Relaxed structures: P-3m1 Sb2Te(0001) on I4/mcm CuAl2(110)

9 cells of Sb2Te(0001) on 7 of CuAl2(110), with [2-1-10] along [1-1-5]; the film is strained by −0.1% and −2.1% in the plane and +1.9% along its normal. The learned potential PET-MAD placed the film on the substrate, for up to three pairs of terminations. DFT then relaxed up to 6 Å on each side of the interface, with the rest of the substrate held and the rest of the film rigid, and the same atoms of each slab alone.

The interface (84 Al, 42 Cu, 54 Sb and 27 Te atoms), relaxed in r2SCAN+rVV10:
207
Lattice="-11.9781 4.2355 0 -9.5824 -8.4711 0 0 0 43.2" pbc="T T F"
Al -9.591 -7.723 7.323
Al -19.17 -4.974 7.321
Al -14.379 -4.974 7.321
Al -9.588 -4.974 7.321
Al -16.777 -3.487 7.323
Al -11.986 -3.487 7.323
Al -7.195 -3.487 7.323
Al -16.774 -0.738 7.321
Al -11.983 -0.738 7.321
Al -7.192 -0.738 7.321
Al -2.401 -0.738 7.321
Al -14.382 0.748 7.323
Al -9.591 0.748 7.323
Al -4.8 0.748 7.323
Al -11.982 -6.35 8.572
Al -7.191 -6.35 8.572
Al -14.378 -2.114 8.572
Al -9.587 -2.114 8.572
Al -4.796 -2.114 8.572
Al -11.982 2.121 8.572
Al -7.191 2.121 8.572
Cu -20.366 -4.23 9.457
Cu -17.971 -4.231 9.46
Cu -15.575 -4.23 9.457
Cu -13.18 -4.231 9.46
Cu -10.784 -4.23 9.457
Cu -8.389 -4.231 9.46
Cu -5.992 -4.23 9.457
Cu -15.576 0.005 9.46
Cu -13.179 0.005 9.457
Cu -10.784 0.005 9.46
Cu -8.388 0.005 9.457
Cu -5.993 0.005 9.46
Cu -3.597 0.005 9.457
Cu -1.202 0.005 9.46
Al -14.379 -6.348 10.16
Al -9.588 -6.348 10.16
Al -16.775 -2.112 10.16
Al -11.983 -2.112 10.16
Al -7.192 -2.112 10.16
Al -2.401 -2.112 10.16
Al -9.588 2.123 10.16
Al -16.771 -5.002 11.554
Al -11.98 -5.002 11.554
Al -7.189 -5.002 11.554
Al -19.168 -3.455 11.556
Al -14.377 -3.454 11.556
Al -9.586 -3.455 11.556
Al -4.794 -3.455 11.556
Al -14.376 -0.767 11.554
Al -9.585 -0.767 11.554
Al -4.793 -0.767 11.554
Al -11.981 0.781 11.556
Al -7.19 0.781 11.556
Al -2.399 0.781 11.556
Al -11.98 3.469 11.554
Al -14.374 -6.353 12.88
Al -9.582 -6.353 12.88
Al -16.769 -2.118 12.88
Al -11.978 -2.118 12.88
Al -7.187 -2.118 12.88
Al -2.396 -2.118 12.88
Al -9.582 2.118 12.88
Cu -15.575 -4.231 13.63
Cu -13.171 -4.232 13.637
Cu -15.574 0.002 13.641
Cu -5.997 -0.001 13.641
Cu -3.592 -0.003 13.625
Cu -20.363 -4.234 13.654
Cu -17.97 -4.243 13.667
Cu -10.78 -4.231 13.668
Cu -8.387 -4.231 13.656
Cu -5.987 -4.236 13.659
Cu -13.178 0.007 13.657
Cu -10.783 0.001 13.654
Cu -8.39 -0.005 13.675
Cu -1.196 0.011 13.666
Al -11.988 -6.352 14.423
Al -19.165 -2.119 14.398
Al -14.375 -2.117 14.386
Al -9.588 -2.119 14.45
Al -4.788 -2.113 14.398
Al -11.983 2.125 14.401
Al -7.177 2.119 14.434
Al -14.384 -4.991 15.714
Al -4.79 0.76 15.713
Al -9.602 -7.701 15.768
Al -19.152 -4.993 15.771
Al -9.582 -4.955 15.772
Al -16.759 -3.493 15.76
Al -11.977 -3.471 15.762
Al -7.175 -3.508 15.765
Al -16.765 -0.761 15.755
Al -7.19 -0.761 15.765
Al -11.997 -0.727 15.764
Al -2.401 -0.737 15.756
Al -9.588 0.74 15.767
Al -14.375 0.76 15.757
Al -11.987 -6.349 17.118
Al -19.135 -2.131 17.076
Al -14.387 -2.112 17.057
Al -9.603 -2.119 17.133
Al -4.771 -2.113 17.081
Al -12.008 2.148 17.076
Al -7.181 2.124 17.126
Cu -20.364 -4.228 17.821
Cu -13.193 -4.236 17.793
Cu -15.572 0.009 17.841
Cu -5.976 0.005 17.822
Cu -3.602 0.016 17.816
Cu -5.971 -4.255 17.93
Cu -15.564 -4.239 17.853
Cu -8.382 -4.222 17.921
Cu -13.196 0.029 17.933
Cu -10.792 -0.001 17.892
Cu -17.956 -4.221 17.976
Cu -10.789 -4.242 17.976
Cu -8.389 0.016 17.962
Cu -1.216 -0.007 17.981
Al -14.371 -6.351 18.348
Al -9.55 -6.337 18.302
Al -12.039 -2.108 18.317
Al -7.147 -2.12 18.268
Al -9.624 2.108 18.323
Al -16.728 -2.113 18.373
Al -2.435 -2.103 18.412
Sb -7.157 -4.878 20.431
Sb -12.007 0.656 20.386
Sb -10.416 -7.83 20.626
Sb -18.271 -4.841 20.617
Sb -11.158 -3.635 20.633
Sb -8.006 -0.601 20.594
Sb -15.086 -2.096 20.696
Sb -3.963 -2.119 20.768
Sb -14.316 -6.371 21.016
Sb -10.45 -1.183 22.086
Sb -11.157 3.021 22.071
Sb -9.511 -5.478 22.228
Sb -6.486 -2.615 22.161
Sb -17.524 -2.476 22.214
Sb -13.51 -3.965 22.342
Sb -14.322 0.249 22.268
Sb -7.237 1.678 22.281
Sb -3.154 0.142 22.39
Sb -11.975 -5.886 24.536
Sb -15.999 -4.479 24.532
Sb -19.996 -3.095 24.522
Sb -8.801 -3.09 24.521
Sb -16.777 -0.252 24.526
Sb -5.599 -0.241 24.543
Sb -12.781 -1.661 24.564
Sb -9.609 1.143 24.563
Sb -13.578 2.557 24.564
Sb -10.413 -7.795 26.102
Sb -14.405 -6.383 26.102
Sb -18.398 -4.972 26.102
Sb -7.219 -4.971 26.102
Sb -11.211 -3.56 26.102
Sb -15.204 -2.148 26.102
Sb -4.024 -2.148 26.102
Sb -8.017 -0.736 26.102
Sb -12.01 0.676 26.102
Te -9.589 -5.427 28.734
Te -13.582 -4.015 28.734
Te -17.575 -2.603 28.734
Te -6.395 -2.603 28.734
Te -10.388 -1.191 28.734
Te -14.38 0.221 28.734
Te -3.201 0.221 28.734
Te -7.194 1.633 28.734
Te -11.186 3.044 28.734
Sb -11.993 -5.901 30.448
Sb -15.986 -4.489 30.448
Sb -19.979 -3.078 30.448
Sb -8.799 -3.078 30.448
Sb -12.792 -1.666 30.448
Sb -16.784 -0.254 30.448
Sb -5.605 -0.254 30.448
Sb -9.598 1.158 30.448
Sb -13.59 2.57 30.448
Te -10.421 -7.8 32.393
Te -14.414 -6.388 32.393
Te -18.406 -4.976 32.393
Te -7.227 -4.976 32.393
Te -11.219 -3.564 32.393
Te -15.212 -2.152 32.393
Te -4.033 -2.152 32.393
Te -8.025 -0.74 32.393
Te -12.018 0.671 32.393
Sb -9.636 -5.457 34.377
Sb -13.629 -4.046 34.377
Sb -17.622 -2.634 34.377
Sb -6.442 -2.634 34.377
Sb -10.435 -1.222 34.377
Sb -14.428 0.19 34.377
Sb -3.248 0.19 34.377
Sb -7.241 1.602 34.377
Sb -11.233 3.014 34.377
Te -12.048 -5.94 36.073
Te -16.041 -4.528 36.073
Te -20.034 -3.116 36.073
Te -8.854 -3.116 36.073
Te -12.847 -1.705 36.073
Te -16.84 -0.293 36.073
Te -5.66 -0.293 36.073
Te -9.653 1.119 36.073
Te -13.645 2.531 36.073

The strained slab of P-3m1 Sb2Te(0001) alone (54 Sb and 27 Te atoms), relaxed in r2SCAN+rVV10:
81
Lattice="-11.9781 4.2355 0 -9.5824 -8.4711 0 0 0 28.8" pbc="T T F"
Sb -10.365 -7.759 6.712
Sb -14.356 -6.345 6.717
Sb -18.35 -4.934 6.716
Sb -7.172 -4.934 6.716
Sb -11.163 -3.522 6.716
Sb -15.155 -2.109 6.711
Sb -3.975 -2.107 6.716
Sb -7.971 -0.696 6.716
Sb -11.963 0.716 6.713
Sb -9.579 -5.413 8.249
Sb -17.561 -2.584 8.249
Sb -6.381 -2.586 8.249
Sb -11.175 3.062 8.249
Sb -13.571 -3.997 8.25
Sb -10.379 -1.173 8.251
Sb -14.368 0.237 8.251
Sb -3.189 0.237 8.252
Sb -7.182 1.649 8.251
Sb -12 -5.894 10.584
Sb -15.992 -4.484 10.586
Sb -19.984 -3.072 10.585
Sb -8.804 -3.071 10.585
Sb -12.796 -1.66 10.585
Sb -16.79 -0.248 10.585
Sb -5.611 -0.248 10.584
Sb -9.603 1.164 10.585
Sb -13.596 2.575 10.585
Sb -10.414 -7.789 12.117
Sb -14.407 -6.377 12.117
Sb -18.4 -4.965 12.117
Sb -7.22 -4.965 12.117
Sb -11.213 -3.553 12.117
Sb -15.206 -2.141 12.117
Sb -4.026 -2.141 12.117
Sb -8.019 -0.729 12.117
Sb -12.011 0.683 12.117
Te -9.591 -5.42 14.75
Te -13.584 -4.008 14.75
Te -17.576 -2.596 14.75
Te -6.397 -2.596 14.75
Te -10.389 -1.184 14.75
Te -14.382 0.227 14.75
Te -3.203 0.227 14.75
Te -7.195 1.639 14.75
Te -11.188 3.051 14.75
Sb -11.995 -5.895 16.464
Sb -15.988 -4.483 16.464
Sb -19.98 -3.071 16.464
Sb -8.801 -3.071 16.464
Sb -12.793 -1.659 16.464
Sb -16.786 -0.247 16.464
Sb -5.607 -0.247 16.464
Sb -9.599 1.165 16.464
Sb -13.592 2.577 16.464
Te -10.423 -7.793 18.409
Te -14.415 -6.381 18.409
Te -18.408 -4.969 18.409
Te -7.229 -4.969 18.409
Te -11.221 -3.557 18.409
Te -15.214 -2.146 18.409
Te -4.034 -2.146 18.409
Te -8.027 -0.734 18.409
Te -12.02 0.678 18.409
Sb -9.638 -5.451 20.393
Sb -13.631 -4.039 20.393
Sb -17.623 -2.627 20.393
Sb -6.444 -2.627 20.393
Sb -10.436 -1.215 20.393
Sb -14.429 0.197 20.393
Sb -3.25 0.197 20.393
Sb -7.242 1.608 20.393
Sb -11.235 3.02 20.393
Te -12.05 -5.933 22.089
Te -16.043 -4.522 22.089
Te -20.035 -3.11 22.089
Te -8.856 -3.11 22.089
Te -12.849 -1.698 22.089
Te -16.841 -0.286 22.089
Te -5.662 -0.286 22.089
Te -9.654 1.126 22.089
Te -13.647 2.538 22.089

The interface (84 Al, 42 Cu, 54 Sb and 27 Te atoms), relaxed in r2SCAN+rVV10:
207
Lattice="-11.9781 4.2355 0 -9.5824 -8.4711 0 0 0 43.2" pbc="T T F"
Al -14.377 -6.35 7.29
Al -9.586 -6.35 7.29
Al -16.773 -2.114 7.29
Al -11.981 -2.114 7.29
Al -7.19 -2.114 7.29
Al -2.399 -2.114 7.29
Al -9.586 2.121 7.29
Cu -20.363 -4.234 7.729
Cu -17.966 -4.235 7.725
Cu -15.572 -4.234 7.729
Cu -13.175 -4.235 7.725
Cu -10.781 -4.234 7.729
Cu -8.384 -4.235 7.725
Cu -5.989 -4.234 7.729
Cu -15.571 0 7.725
Cu -13.176 0.002 7.729
Cu -10.78 0 7.725
Cu -8.385 0.002 7.729
Cu -5.988 0 7.725
Cu -3.594 0.002 7.729
Cu -1.197 0 7.725
Al -11.978 -6.352 8.438
Al -7.187 -6.352 8.438
Al -14.374 -2.116 8.438
Al -9.583 -2.116 8.438
Al -4.792 -2.116 8.438
Al -11.978 2.119 8.438
Al -7.187 2.119 8.438
Al -9.584 -7.717 9.831
Al -19.166 -4.982 9.83
Al -14.375 -4.982 9.83
Al -9.584 -4.982 9.83
Al -16.77 -3.481 9.831
Al -11.979 -3.481 9.831
Al -7.188 -3.481 9.831
Al -16.771 -0.746 9.83
Al -11.98 -0.746 9.83
Al -7.188 -0.746 9.83
Al -2.397 -0.746 9.83
Al -14.375 0.754 9.831
Al -9.584 0.754 9.831
Al -4.792 0.754 9.831
Al -11.978 -6.353 11.164
Al -7.186 -6.353 11.164
Al -14.373 -2.117 11.164
Al -9.582 -2.117 11.164
Al -4.791 -2.117 11.164
Al -11.978 2.118 11.164
Al -7.186 2.118 11.164
Cu -20.363 -4.236 11.916
Cu -17.967 -4.236 11.916
Cu -15.571 -4.236 11.916
Cu -13.176 -4.236 11.916
Cu -10.78 -4.236 11.916
Cu -8.385 -4.236 11.916
Cu -5.989 -4.236 11.916
Cu -15.571 0 11.916
Cu -13.176 0 11.916
Cu -10.78 0 11.916
Cu -8.385 0 11.916
Cu -5.989 0 11.916
Cu -3.593 0 11.916
Cu -1.198 0 11.916
Al -14.374 -6.353 12.686
Al -9.582 -6.353 12.686
Al -16.769 -2.118 12.686
Al -11.978 -2.118 12.686
Al -7.187 -2.118 12.686
Al -2.396 -2.118 12.686
Al -9.582 2.118 12.686
Al -16.784 -5.007 14.015
Al -11.967 -4.998 14.017
Al -7.182 -4.992 14.029
Al -19.163 -3.455 14.013
Al -14.388 -3.467 13.999
Al -9.588 -3.464 14.022
Al -4.807 -3.469 14.025
Al -14.368 -0.767 14.002
Al -9.584 -0.766 14.024
Al -4.782 -0.784 14.002
Al -11.966 0.764 14.024
Al -7.179 0.764 14.012
Al -2.4 0.783 13.998
Al -11.987 3.465 14.008
Al -14.389 -6.362 15.386
Al -9.594 -6.328 15.362
Al -16.8 -2.12 15.362
Al -11.956 -2.104 15.359
Al -7.176 -2.141 15.363
Al -14.361 2.126 15.396
Al -9.59 2.122 15.372
Cu -17.973 -4.251 16.148
Cu -20.378 -4.22 16.107
Cu -15.579 -4.241 16.101
Cu -13.19 -4.241 16.09
Cu -8.389 -4.236 16.124
Cu -15.572 0.006 16.091
Cu -13.172 0.001 16.11
Cu -8.375 0.001 16.122
Cu -5.985 -0.025 16.125
Cu -3.592 0.007 16.079
Cu -1.197 0.024 16.112
Cu -5.991 -4.254 16.199
Cu -10.789 -4.209 16.165
Cu -10.78 0.027 16.182
Al -14.379 -2.118 16.881
Al -11.986 -6.346 17.009
Al -19.173 -2.132 17.02
Al -9.587 -2.099 17
Al -4.779 -2.124 17.023
Al -12.004 2.138 17.037
Al -7.16 2.113 17.006
Al -9.607 -7.684 18.208
Al -19.194 -4.998 18.193
Al -14.401 -4.965 18.248
Al -9.579 -5.03 18.205
Al -12.069 -3.462 18.211
Al -7.257 -3.454 18.231
Al -16.72 -3.409 18.182
Al -12.036 -0.793 18.229
Al -7.177 -0.81 18.176
Al -2.421 -0.76 18.192
Al -4.755 0.748 18.21
Al -14.372 0.751 18.221
Al -9.537 0.816 18.22
Al -16.666 -0.759 18.254
Sb -6.389 -4.855 20.604
Sb -17.503 -4.849 20.578
Sb -10.354 -3.599 20.61
Sb -14.335 -2.104 20.56
Sb -11.155 0.656 20.614
Sb -13.459 -6.371 20.68
Sb -3.156 -2.129 20.741
Sb -9.577 -7.835 20.944
Sb -7.14 -0.614 20.869
Sb -16.705 -2.556 22.196
Sb -9.622 -1.179 22.23
Sb -8.796 -5.408 22.311
Sb -12.777 -3.942 22.276
Sb -5.589 -2.622 22.283
Sb -13.59 0.161 22.307
Sb -6.274 1.744 22.258
Sb -10.284 3.014 22.294
Sb -2.417 0.167 22.441
Sb -11.177 -5.888 24.559
Sb -15.181 -4.458 24.574
Sb -19.17 -3.093 24.563
Sb -7.979 -3.079 24.59
Sb -11.991 -1.669 24.567
Sb -15.96 -0.237 24.577
Sb -4.812 -0.222 24.586
Sb -8.8 1.131 24.585
Sb -12.78 2.579 24.554
Sb -9.604 -7.788 26.137
Sb -13.597 -6.376 26.137
Sb -17.589 -4.964 26.137
Sb -6.41 -4.964 26.137
Sb -10.402 -3.552 26.137
Sb -14.395 -2.14 26.137
Sb -3.216 -2.14 26.137
Sb -7.208 -0.729 26.137
Sb -11.201 0.683 26.137
Te -8.78 -5.419 28.77
Te -12.773 -4.007 28.77
Te -16.766 -2.595 28.77
Te -5.586 -2.595 28.77
Te -9.579 -1.184 28.77
Te -13.572 0.228 28.77
Te -2.392 0.228 28.77
Te -6.385 1.64 28.77
Te -10.378 3.052 28.77
Sb -11.184 -5.894 30.483
Sb -15.177 -4.482 30.483
Sb -19.17 -3.07 30.483
Sb -7.99 -3.07 30.483
Sb -11.983 -1.658 30.483
Sb -15.976 -0.246 30.483
Sb -4.796 -0.246 30.483
Sb -8.789 1.165 30.483
Sb -12.782 2.577 30.483
Te -9.612 -7.792 32.428
Te -13.605 -6.38 32.428
Te -17.598 -4.968 32.428
Te -6.418 -4.969 32.428
Te -10.411 -3.557 32.428
Te -14.403 -2.145 32.428
Te -3.224 -2.145 32.428
Te -7.217 -0.733 32.428
Te -11.209 0.679 32.428
Sb -8.828 -5.45 34.412
Sb -12.82 -4.038 34.412
Sb -16.813 -2.626 34.412
Sb -5.633 -2.626 34.412
Sb -9.626 -1.214 34.412
Sb -13.619 0.197 34.412
Sb -2.439 0.197 34.412
Sb -6.432 1.609 34.412
Sb -10.425 3.021 34.412
Te -11.239 -5.933 36.108
Te -15.232 -4.521 36.108
Te -19.225 -3.109 36.108
Te -8.045 -3.109 36.108
Te -12.038 -1.697 36.108
Te -16.031 -0.285 36.108
Te -4.851 -0.285 36.108
Te -8.844 1.127 36.108
Te -12.837 2.538 36.108

The interface (84 Al, 42 Cu, 54 Sb and 27 Te atoms), relaxed in r2SCAN+rVV10:
207
Lattice="-11.9781 4.2355 0 -9.5824 -8.4711 0 0 0 43.2" pbc="T T F"
Al -9.591 -7.723 7.191
Al -19.17 -4.974 7.189
Al -14.379 -4.974 7.189
Al -9.588 -4.974 7.189
Al -16.777 -3.487 7.191
Al -11.986 -3.487 7.191
Al -7.195 -3.487 7.191
Al -16.774 -0.738 7.189
Al -11.983 -0.738 7.189
Al -7.192 -0.738 7.189
Al -2.401 -0.738 7.189
Al -14.382 0.748 7.191
Al -9.591 0.748 7.191
Al -4.8 0.748 7.191
Al -11.982 -6.35 8.44
Al -7.191 -6.35 8.44
Al -14.378 -2.114 8.44
Al -9.587 -2.114 8.44
Al -4.796 -2.114 8.44
Al -11.982 2.121 8.44
Al -7.191 2.121 8.44
Cu -20.366 -4.23 9.325
Cu -17.971 -4.231 9.328
Cu -15.575 -4.23 9.325
Cu -13.18 -4.231 9.328
Cu -10.784 -4.23 9.325
Cu -8.389 -4.231 9.328
Cu -5.992 -4.23 9.325
Cu -15.576 0.005 9.328
Cu -13.179 0.005 9.325
Cu -10.784 0.005 9.328
Cu -8.388 0.005 9.325
Cu -5.993 0.005 9.328
Cu -3.597 0.005 9.325
Cu -1.202 0.005 9.328
Al -14.379 -6.348 10.028
Al -9.588 -6.348 10.028
Al -16.775 -2.112 10.028
Al -11.983 -2.112 10.028
Al -7.192 -2.112 10.028
Al -2.401 -2.112 10.028
Al -9.588 2.123 10.028
Al -16.771 -5.002 11.422
Al -11.98 -5.002 11.422
Al -7.189 -5.002 11.422
Al -19.168 -3.455 11.424
Al -14.377 -3.454 11.424
Al -9.586 -3.455 11.424
Al -4.794 -3.455 11.424
Al -14.376 -0.767 11.422
Al -9.585 -0.767 11.422
Al -4.793 -0.767 11.422
Al -11.981 0.781 11.424
Al -7.19 0.781 11.424
Al -2.399 0.781 11.424
Al -11.98 3.469 11.422
Al -14.374 -6.353 12.749
Al -9.582 -6.353 12.749
Al -16.769 -2.118 12.749
Al -11.978 -2.118 12.749
Al -7.187 -2.118 12.749
Al -2.396 -2.118 12.749
Al -9.582 2.118 12.749
Cu -20.361 -4.238 13.525
Cu -17.967 -4.234 13.509
Cu -15.571 -4.23 13.525
Cu -13.178 -4.236 13.523
Cu -10.786 -4.242 13.538
Cu -8.394 -4.237 13.512
Cu -5.99 -4.237 13.497
Cu -15.569 0.005 13.531
Cu -13.176 0.001 13.526
Cu -10.783 -0.002 13.529
Cu -8.384 0.005 13.502
Cu -5.983 0.006 13.507
Cu -3.591 0.004 13.53
Cu -1.197 0.004 13.523
Al -11.983 -6.355 14.322
Al -7.185 -6.352 14.274
Al -14.376 -2.113 14.288
Al -9.577 -2.115 14.302
Al -4.796 -2.116 14.292
Al -11.978 2.117 14.29
Al -7.183 2.121 14.275
Al -9.567 -7.744 15.639
Al -19.159 -4.985 15.625
Al -14.389 -4.96 15.644
Al -9.594 -5.002 15.636
Al -16.764 -3.481 15.628
Al -11.985 -3.499 15.638
Al -7.186 -3.478 15.585
Al -11.959 -0.766 15.636
Al -7.192 -0.756 15.584
Al -16.778 -0.749 15.619
Al -2.39 -0.731 15.632
Al -14.391 0.763 15.637
Al -9.571 0.754 15.621
Al -4.78 0.771 15.628
Al -11.99 -6.356 17.023
Al -19.157 -2.119 16.977
Al -14.393 -2.11 16.989
Al -9.587 -2.107 17.017
Al -4.79 -2.128 17.005
Al -11.948 2.117 16.997
Al -7.181 2.125 16.969
Cu -17.964 -4.229 17.7
Cu -8.376 -4.231 17.683
Cu -5.998 -4.229 17.684
Cu -13.173 -0.003 17.682
Cu -8.372 -0.001 17.707
Cu -5.996 -0.008 17.66
Cu -20.345 -4.245 17.796
Cu -15.586 -4.218 17.812
Cu -13.183 -4.24 17.772
Cu -10.785 -4.213 17.807
Cu -15.586 -0.028 17.81
Cu -10.763 0.03 17.796
Cu -3.59 -0.026 17.793
Cu -1.189 0.005 17.772
Al -9.559 -6.354 18.22
Al -7.182 -2.118 18.245
Al -14.345 2.118 18.23
Al -14.405 -6.362 18.257
Al -16.818 -2.113 18.333
Al -12.001 -2.117 18.273
Al -9.532 2.128 18.297
Te -14.387 -3.625 20.398
Te -10.364 -4.923 20.581
Te -11.15 -0.74 20.597
Te -15.142 0.671 20.579
Te -4.027 0.673 20.581
Te -11.975 3.581 20.573
Te -18.299 -2.113 20.738
Te -7.998 2.125 20.719
Te -7.147 -2.134 20.941
Sb -12.832 -5.437 22.289
Sb -13.567 -1.269 22.308
Sb -16.722 -3.969 22.388
Sb -10.372 1.747 22.449
Sb -8.906 -6.882 22.468
Sb -5.548 -4.086 22.53
Sb -9.657 -2.589 22.522
Sb -2.33 -1.267 22.456
Sb -6.354 0.27 22.52
Te -11.219 -7.331 24.363
Te -19.178 -4.493 24.366
Te -7.999 -4.513 24.412
Te -12.037 -3.091 24.4
Te -8.814 -0.242 24.389
Te -12.834 1.112 24.378
Te -15.153 -5.896 24.471
Te -15.972 -1.706 24.466
Te -4.8 -1.661 24.469
Sb -10.432 -4.991 26.405
Sb -14.425 -3.579 26.405
Sb -18.417 -2.167 26.405
Sb -7.238 -2.167 26.405
Sb -11.23 -0.755 26.405
Sb -15.223 0.657 26.405
Sb -4.043 0.657 26.405
Sb -8.036 2.068 26.405
Sb -12.029 3.48 26.405
Te -8.842 -6.876 28.12
Te -12.834 -5.464 28.12
Te -16.827 -4.052 28.12
Te -5.647 -4.052 28.12
Te -9.64 -2.64 28.12
Te -13.633 -1.228 28.12
Te -2.453 -1.228 28.12
Te -6.446 0.184 28.12
Te -10.439 1.595 28.12
Sb -11.217 -7.33 30.75
Sb -15.21 -5.918 30.75
Sb -19.203 -4.507 30.75
Sb -8.023 -4.506 30.75
Sb -12.016 -3.095 30.75
Sb -16.008 -1.683 30.75
Sb -4.829 -1.683 30.75
Sb -8.822 -0.271 30.75
Sb -12.814 1.141 30.75
Sb -10.432 -4.986 32.282
Sb -14.425 -3.575 32.282
Sb -18.418 -2.163 32.282
Sb -7.238 -2.163 32.282
Sb -11.231 -0.751 32.282
Sb -15.223 0.661 32.282
Sb -4.044 0.661 32.282
Sb -8.037 2.073 32.282
Sb -12.029 3.485 32.282
Sb -8.858 -6.882 34.611
Sb -12.851 -5.47 34.611
Sb -16.843 -4.058 34.611
Sb -5.664 -4.058 34.611
Sb -9.657 -2.646 34.611
Sb -13.649 -1.234 34.611
Sb -2.47 -1.234 34.611
Sb -6.463 0.178 34.611
Sb -10.455 1.59 34.611
Sb -11.268 -7.362 36.145
Sb -15.26 -5.95 36.145
Sb -19.253 -4.538 36.145
Sb -8.074 -4.538 36.145
Sb -12.066 -3.126 36.145
Sb -16.059 -1.714 36.145
Sb -4.88 -1.714 36.145
Sb -8.872 -0.303 36.145
Sb -12.865 1.109 36.145

The strained slab of P-3m1 Sb2Te(0001) alone (54 Sb and 27 Te atoms), relaxed in r2SCAN+rVV10:
81
Lattice="-11.9781 4.2355 0 -9.5824 -8.4711 0 0 0 28.8" pbc="T T F"
Te -10.365 -4.952 6.705
Te -14.358 -3.54 6.705
Te -18.351 -2.128 6.705
Te -7.171 -2.128 6.705
Te -11.164 -0.717 6.705
Te -15.156 0.695 6.705
Te -3.977 0.695 6.705
Te -7.97 2.107 6.705
Te -11.962 3.519 6.705
Sb -8.79 -6.842 8.391
Sb -12.783 -5.431 8.391
Sb -16.776 -4.019 8.391
Sb -5.596 -4.019 8.391
Sb -9.589 -2.607 8.391
Sb -13.582 -1.195 8.391
Sb -2.402 -1.195 8.391
Sb -6.395 0.217 8.391
Sb -10.387 1.629 8.391
Te -11.195 -7.325 10.376
Te -15.188 -5.913 10.376
Te -19.181 -4.501 10.376
Te -8.001 -4.501 10.376
Te -11.994 -3.089 10.376
Te -15.987 -1.678 10.376
Te -4.807 -1.678 10.376
Te -8.8 -0.266 10.376
Te -12.792 1.146 10.376
Sb -10.428 -4.991 12.344
Sb -14.421 -3.579 12.344
Sb -18.414 -2.167 12.344
Sb -7.234 -2.167 12.344
Sb -11.227 -0.755 12.344
Sb -15.22 0.657 12.344
Sb -4.04 0.657 12.344
Sb -8.033 2.069 12.344
Sb -12.026 3.48 12.344
Te -8.838 -6.876 14.059
Te -12.831 -5.464 14.059
Te -16.824 -4.052 14.059
Te -5.644 -4.052 14.059
Te -9.637 -2.64 14.059
Te -13.63 -1.228 14.059
Te -2.45 -1.228 14.059
Te -6.443 0.184 14.059
Te -10.435 1.596 14.059
Sb -11.214 -7.33 16.689
Sb -15.207 -5.918 16.689
Sb -19.199 -4.506 16.689
Sb -8.02 -4.506 16.689
Sb -12.012 -3.095 16.689
Sb -16.005 -1.683 16.689
Sb -4.825 -1.683 16.689
Sb -8.818 -0.271 16.689
Sb -12.811 1.141 16.689
Sb -10.429 -4.986 18.221
Sb -14.422 -3.574 18.221
Sb -18.414 -2.163 18.221
Sb -7.235 -2.163 18.221
Sb -11.227 -0.751 18.221
Sb -15.22 0.661 18.221
Sb -4.041 0.661 18.221
Sb -8.033 2.073 18.221
Sb -12.026 3.485 18.221
Sb -8.855 -6.881 20.55
Sb -12.848 -5.47 20.55
Sb -16.84 -4.058 20.55
Sb -5.661 -4.058 20.55
Sb -9.653 -2.646 20.55
Sb -13.646 -1.234 20.55
Sb -2.466 -1.234 20.55
Sb -6.459 0.178 20.55
Sb -10.452 1.59 20.55
Sb -11.264 -7.362 22.084
Sb -15.257 -5.95 22.084
Sb -19.25 -4.538 22.084
Sb -8.07 -4.538 22.084
Sb -12.063 -3.126 22.084
Sb -16.056 -1.714 22.084
Sb -4.876 -1.714 22.084
Sb -8.869 -0.302 22.084
Sb -12.861 1.109 22.084
